Relaxed structures: P63/mmc CaIn2P2(0001) on Pnma BiF3(101)

4 cells of CaIn2P2(0001) on 1 of BiF3(101), with [1-100] along [010]; the film is strained by +2.2% and −0.1% in the plane and −0.6% along its normal. The learned potential PET-MAD placed the film on the substrate, for up to three pairs of terminations. DFT then relaxed up to 6 Å on each side of the interface, with the rest of the substrate held and the rest of the film rigid, and the same atoms of each slab alone.

The interface (20 Bi, 12 Ca, 60 F, 24 In and 24 P atoms), relaxed in r2SCAN+rVV10:
140
Lattice="7.1461 0 0 0 8.0665 0 0 0 57.6" pbc="T T F"
F 1.78 2.912 7.015
F 1.781 6.689 7.537
F 4.015 4.95 7.851
F 6.703 4.941 7.857
Bi 1.778 0.996 8.315
F 4.056 0.294 8.54
F 6.664 0.299 8.536
Bi 1.785 4.729 8.492
Bi 5.354 6.167 9.105
F 3.124 2.583 9.246
F 0.455 2.583 9.254
Bi 5.356 1.863 9.743
F 0.456 6.144 9.98
F 3.117 6.149 9.983
F 5.356 4.353 10.416
F 1.781 0.53 10.502
F 5.359 0.016 10.967
F 1.78 4.212 11.263
F 4.082 2.35 11.681
F 6.638 2.354 11.681
Bi 1.782 6.428 11.878
Bi 1.783 2.161 12.411
F 4.071 5.926 12.419
F 6.64 5.925 12.41
F 0.486 0.199 12.891
F 3.087 0.199 12.891
Bi 5.36 3.97 12.879
Bi 5.36 7.684 13.375
F 0.486 3.77 13.608
F 3.087 3.77 13.608
F 5.36 1.964 14.18
F 1.787 6.161 14.285
F 5.36 5.673 14.684
F 1.787 1.803 14.789
F 4.059 8.064 15.361
F 6.66 8.064 15.361
Bi 1.787 4.15 15.594
F 4.059 3.569 16.078
F 6.66 3.569 16.078
Bi 1.787 7.864 16.09
Bi 5.36 1.603 16.552
F 0.486 5.898 16.564
F 3.087 5.898 16.564
Bi 5.36 5.317 17.048
F 0.486 1.403 17.281
F 3.087 1.403 17.281
F 5.36 7.664 17.853
F 1.787 3.794 17.958
F 5.36 3.306 18.357
F 1.787 7.503 18.462
F 4.059 5.697 19.034
F 6.66 5.697 19.034
Bi 1.787 1.784 19.267
F 4.059 1.202 19.751
F 6.66 1.202 19.751
Bi 1.787 5.497 19.763
F 3.099 3.518 20.159
Bi 5.311 7.285 20.245
F 0.504 3.506 20.296
Bi 5.351 2.88 20.71
F 3.094 7.084 20.977
F 0.453 7.053 21.204
F 5.255 5.312 21.482
F 1.813 1.396 21.725
F 5.357 0.9 21.872
F 1.888 5.041 22.05
F 3.926 3.157 22.685
F 6.563 3.312 22.869
Bi 1.677 7.232 23.159
Bi 1.697 3.056 23.349
F 0.006 5.966 23.739
F 4.325 7.206 23.671
F 0.266 0.698 23.847
Bi 5.059 5.026 23.839
F 2.868 1.331 24.401
Bi 5.132 1.199 24.468
F 2.831 4.808 24.455
F 0.848 2.927 25.47
F 5.073 3.33 25.456
F 5.385 5.881 25.846
In 1.477 6.755 26.723
In 4.982 0.454 27.304
In 1.286 2.661 27.529
In 4.979 4.634 27.554
P 0.203 0.569 28.426
P 3.713 2.575 28.377
P 0.231 4.776 28.396
P 3.701 6.646 28.501
Ca 2.536 0.567 30.232
Ca 6.129 2.614 30.228
Ca 2.529 4.674 30.249
Ca 6.133 6.692 30.224
P 4.92 0.615 32.013
P 1.347 2.632 32.013
P 4.92 4.649 32.013
P 1.347 6.665 32.013
In 0.143 0.616 33.171
In 3.716 2.632 33.171
In 0.143 4.649 33.171
In 3.716 6.666 33.171
In 0.143 0.615 35.951
In 3.716 2.632 35.951
In 0.143 4.648 35.951
In 3.716 6.665 35.951
P 4.92 0.615 37.112
P 1.347 2.631 37.112
P 4.92 4.648 37.112
P 1.347 6.665 37.112
Ca 2.539 0.616 38.889
Ca 6.113 2.632 38.889
Ca 2.539 4.649 38.889
Ca 6.113 6.665 38.889
P 0.157 0.615 40.667
P 3.73 2.631 40.667
P 0.157 4.648 40.667
P 3.73 6.665 40.667
In 4.934 0.613 41.828
In 1.361 2.63 41.828
In 4.934 4.646 41.828
In 1.361 6.663 41.828
In 4.934 0.615 44.609
In 1.361 2.632 44.609
In 4.934 4.648 44.609
In 1.361 6.665 44.609
P 0.158 0.615 45.769
P 3.731 2.632 45.769
P 0.158 4.648 45.769
P 3.731 6.665 45.769
Ca 2.535 0.617 47.568
Ca 6.108 2.633 47.568
Ca 2.535 4.65 47.568
Ca 6.108 6.667 47.568
P 4.908 0.616 49.287
P 1.335 2.632 49.287
P 4.908 4.649 49.287
P 1.335 6.666 49.287
In 0.125 0.614 50.523
In 3.698 2.63 50.523
In 0.125 4.647 50.523
In 3.698 6.664 50.523

The strained slab of P63/mmc CaIn2P2(0001) alone (12 Ca, 24 In and 24 P atoms), relaxed in r2SCAN+rVV10:
60
Lattice="7.1461 0 0 0 8.0665 0 0 0 38.4" pbc="T T F"
In 5.068 4.816 7.275
In 1.494 6.501 7.276
In 4.91 0.616 8.394
In 1.338 2.632 8.394
P 0.22 0.476 8.894
P 3.793 2.774 8.892
P 0.19 4.685 9.045
P 3.763 6.63 9.044
Ca 2.543 0.547 10.84
Ca 6.117 2.701 10.84
Ca 2.572 4.722 10.786
Ca 6.144 6.592 10.786
P 4.931 0.615 12.591
P 1.358 2.632 12.591
P 4.931 4.649 12.591
P 1.358 6.665 12.591
In 0.154 0.616 13.748
In 3.727 2.633 13.748
In 0.154 4.649 13.748
In 3.727 6.666 13.748
In 0.154 0.615 16.528
In 3.727 2.632 16.528
In 0.154 4.648 16.528
In 3.727 6.665 16.528
P 4.931 0.615 17.689
P 1.358 2.632 17.689
P 4.931 4.648 17.689
P 1.358 6.665 17.689
Ca 2.55 0.616 19.466
Ca 6.123 2.632 19.466
Ca 2.55 4.649 19.466
Ca 6.123 6.666 19.466
P 0.168 0.615 21.245
P 3.741 2.631 21.245
P 0.168 4.648 21.245
P 3.741 6.665 21.245
In 4.944 0.613 22.405
In 1.371 2.63 22.405
In 4.944 4.646 22.405
In 1.371 6.663 22.405
In 4.945 0.615 25.186
In 1.372 2.632 25.186
In 4.945 4.648 25.186
In 1.372 6.665 25.186
P 0.169 0.615 26.347
P 3.742 2.632 26.347
P 0.169 4.648 26.347
P 3.742 6.665 26.347
Ca 2.546 0.617 28.145
Ca 6.119 2.634 28.145
Ca 2.546 4.65 28.145
Ca 6.119 6.667 28.145
P 4.919 0.616 29.865
P 1.346 2.633 29.865
P 4.919 4.649 29.865
P 1.346 6.666 29.865
In 0.136 0.614 31.101
In 3.709 2.63 31.101
In 0.136 4.647 31.101
In 3.709 6.664 31.101
